Relaxed surfaces of HfMo2O8 (P-31c)

Miller indices refer to the conventional cell with roughly a = 10.0 Å, c = 11.7 Å. A slab's termination, or an adsorbate's site, needn't be the most stable one. Unless it was free, the lattice is the bulk crystal's, which may come from another functional.

A (0001) slab (6 Hf, 12 Mo and 48 O atoms), relaxed in r2SCAN+rVV10:
66
Lattice="10.0686 0 0 -5.0343 8.7196 0 0 0 27.5439" pbc="T T F"
O 1.043 2.907 7.586
O -3.038 6.363 7.586
O 1.995 8.169 7.586
Mo 1.528 2.907 9.192
Mo -3.281 5.942 9.192
Mo 1.752 8.589 9.192
O 5.889 1.427 9.261
O 3.325 2.906 9.261
O 5.888 4.387 9.261
O 8.385 0.029 9.996
O 0.867 1.443 9.996
O 0.87 4.373 9.994
O -1.682 5.78 9.994
O 5.851 7.247 9.996
O 0.812 7.286 9.994
Hf 5.034 2.907 10.402
Hf 0 0 11.178
Hf 0 5.813 11.18
O 4.174 1.417 11.57
O 6.754 2.906 11.57
O 4.175 4.396 11.57
O 1.714 0.014 12.337
O 9.2 1.478 12.337
O -0.867 4.333 12.335
O 1.715 5.802 12.335
O 4.189 7.228 12.337
O -0.848 7.304 12.335
Mo 3.464 0.187 12.658
Mo 8.175 2.906 12.658
Mo 3.465 5.626 12.658
O 6.4 0.541 13.228
O 2.303 2.907 13.228
O 6.4 5.272 13.228
O 3.669 0.541 14.316
O 7.766 2.907 14.316
O 3.668 5.272 14.316
Mo 6.605 0.187 14.886
Mo 1.894 2.906 14.886
Mo 6.604 5.626 14.886
O 8.354 0.014 15.207
O 0.869 1.478 15.207
O 0.867 4.333 15.209
O -1.715 5.802 15.209
O 5.879 7.228 15.207
O 0.848 7.304 15.209
O 5.895 1.417 15.974
O 3.314 2.906 15.974
O 5.894 4.396 15.974
Hf 0 0 16.366
Hf 0 5.813 16.364
Hf 5.034 2.907 17.141
O 1.684 0.029 17.548
O 9.202 1.443 17.548
O -0.87 4.373 17.55
O 1.682 5.78 17.55
O 4.218 7.247 17.548
O -0.812 7.286 17.55
O 4.179 1.427 18.283
O 6.744 2.906 18.283
O 4.18 4.387 18.283
Mo -1.528 2.907 18.352
Mo 3.281 5.942 18.352
Mo -1.752 8.589 18.352
O -1.043 2.907 19.957
O 3.038 6.363 19.957
O -1.995 8.169 19.957
